Relaxed surfaces of HfPd3 (P63/mmc)

Miller indices refer to the conventional cell with roughly a = 5.6 Å, c = 9.2 Å. A slab's termination, or an adsorbate's site, needn't be the most stable one. Unless it was free, the lattice is the bulk crystal's, which may come from another functional.

A (20-21) slab (20 Hf and 60 Pd atoms), relaxed in r2SCAN with the first 26 atoms held:
80
Lattice="5.6203 0 0 2.8102 19.0874 0 0 0 26.7661" pbc="T T F"
Hf 5.62 5.865 11.226
Pd 4.195 15.406 11.237
Pd 7.046 15.406 11.237
Hf 2.81 3.22 12.206
Pd 5.62 3.22 12.206
Pd 4.215 12.764 12.206
Pd 7.025 12.764 12.206
Pd 2.81 0.57 13.21
Hf 5.62 0.576 13.187
Pd 4.236 10.123 13.176
Pd 7.005 10.123 13.176
Hf 2.81 7.682 13.383
Pd 5.62 7.682 13.383
Pd 4.215 17.226 13.383
Pd 7.025 17.226 13.383
Pd 1.385 5.241 13.591
Pd 4.236 5.241 13.591
Pd 2.81 14.794 13.556
Hf 5.62 14.788 13.579
Pd 1.405 2.6 14.56
Pd 4.215 2.6 14.56
Hf 2.81 12.143 14.56
Pd 5.62 12.143 14.56
Hf 5.62 9.499 15.54
Pd 4.236 19.046 15.529
Pd 7.005 19.046 15.529
Pd 2.81 4.316 7.581
Hf 5.62 4.521 7.742
Pd 5.62 1.883 8.506
Pd 4.193 11.382 8.508
Pd 7.048 11.382 8.508
Hf 2.81 1.796 8.559
Pd 4.227 18.457 8.642
Pd 7.014 18.457 8.642
Pd 2.81 8.943 8.67
Hf 5.62 8.975 8.837
Pd 1.42 6.489 8.85
Pd 4.2 6.489 8.85
Pd 5.62 16.055 8.891
Hf 2.81 16.087 9.005
Pd 2.81 13.493 9.741
Pd 1.406 3.831 9.882
Pd 4.214 3.831 9.882
Hf 5.62 13.34 9.89
Hf 2.81 10.745 10.732
Pd 1.39 1.199 10.824
Pd 4.23 1.199 10.824
Pd 5.62 10.722 10.898
Hf 5.62 17.86 10.942
Pd 1.407 8.287 11.04
Pd 4.213 8.287 11.04
Pd 2.81 17.854 11.035
Pd 2.81 5.869 11.212
Pd 2.81 9.502 15.547
Pd 1.416 7.054 15.694
Pd 4.205 7.054 15.694
Pd 5.62 16.625 15.726
Hf 2.81 16.615 15.827
Pd 5.62 4.628 15.889
Pd 4.228 14.178 15.897
Pd 7.013 14.178 15.897
Hf 2.81 4.621 16.031
Pd 2.81 1.999 16.903
Pd 4.206 11.509 16.938
Pd 7.035 11.509 16.938
Hf 5.62 1.95 16.951
Pd 1.394 8.806 17.802
Pd 4.226 8.806 17.802
Hf 5.62 6.419 17.917
Hf 5.62 18.454 17.852
Pd 2.81 18.37 17.997
Pd 2.81 6.41 18.058
Hf 2.81 13.559 18.054
Pd 4.204 15.998 18.081
Pd 7.037 15.998 18.081
Pd 5.62 13.579 18.154
Pd 1.42 4.023 18.295
Pd 4.2 4.023 18.295
Pd 1.42 1.33 19.143
Pd 4.2 1.33 19.143
